Relaxed surfaces of Na3IrHg2Sn3 (P-62m)

Miller indices refer to the conventional cell with roughly a = 7.9 Å, c = 3.9 Å. A slab's termination, or an adsorbate's site, needn't be the most stable one. Unless it was free, the lattice is the bulk crystal's, which may come from another functional.

A (30-31) slab (12 Hg, 6 Ir, 18 Na and 18 Sn atoms), relaxed in r2SCAN with the first 21 atoms held:
54
Lattice="7.9846 0 0 3.9923 13.2385 0 0 0 26.6132" pbc="T T F"
Sn 1.965 1.604 11.341
Hg 3.992 6.017 11.341
Hg 7.985 10.43 11.341
Sn 7.002 5.702 11.856
Na 9.561 7.844 11.962
Na 4.833 3.209 12.324
Ir 7.985 3.209 12.324
Na 5.568 11.813 12.686
Sn 7.002 0.716 12.792
Hg 3.992 0.4 13.307
Sn 1.965 4.813 13.307
Hg 3.992 9.226 13.307
Sn 7.002 8.911 13.821
Na 9.561 11.052 13.927
Na 4.833 6.418 14.289
Ir 7.985 6.418 14.289
Na 1.576 1.783 14.651
Sn 7.002 3.925 14.757
Hg 3.992 3.609 15.272
Sn 9.949 8.022 15.272
Hg 3.992 12.435 15.272
Hg 4.562 0.566 7.358
Sn 11.236 12.498 7.832
Na 1.638 1.405 7.918
Na 8.873 10.201 8.042
Na 5.747 5.406 8.663
Sn 3.148 7.769 8.775
Ir 3.845 10.219 8.934
Hg 4.099 2.923 9.326
Hg 8.227 7.324 9.272
Sn 6.079 11.581 9.33
Sn 7.147 2.427 9.853
Na 1.598 4.638 9.867
Na 4.816 0.015 10.331
Ir 4.049 13.138 10.326
Na 5.663 8.559 10.654
Sn 10.855 10.867 11.168
Sn 6.877 12.057 15.518
Na 5.602 1.017 15.769
Na 4.887 9.617 16.293
Ir 8.059 9.757 16.285
Sn 7.161 7.219 16.748
Na 1.517 4.821 16.763
Hg 4.08 6.671 17.265
Sn 10.219 11.159 17.264
Hg 8.034 1.923 17.371
Sn 3.129 1.825 17.713
Ir 8.025 12.524 17.773
Na 5.694 4.123 18.031
Na 9.645 8.121 18.732
Sn 7.317 10.252 18.822
Na 5.018 12.594 18.796
Sn 5.688 0.902 19.051
Hg 4.578 9.01 19.269
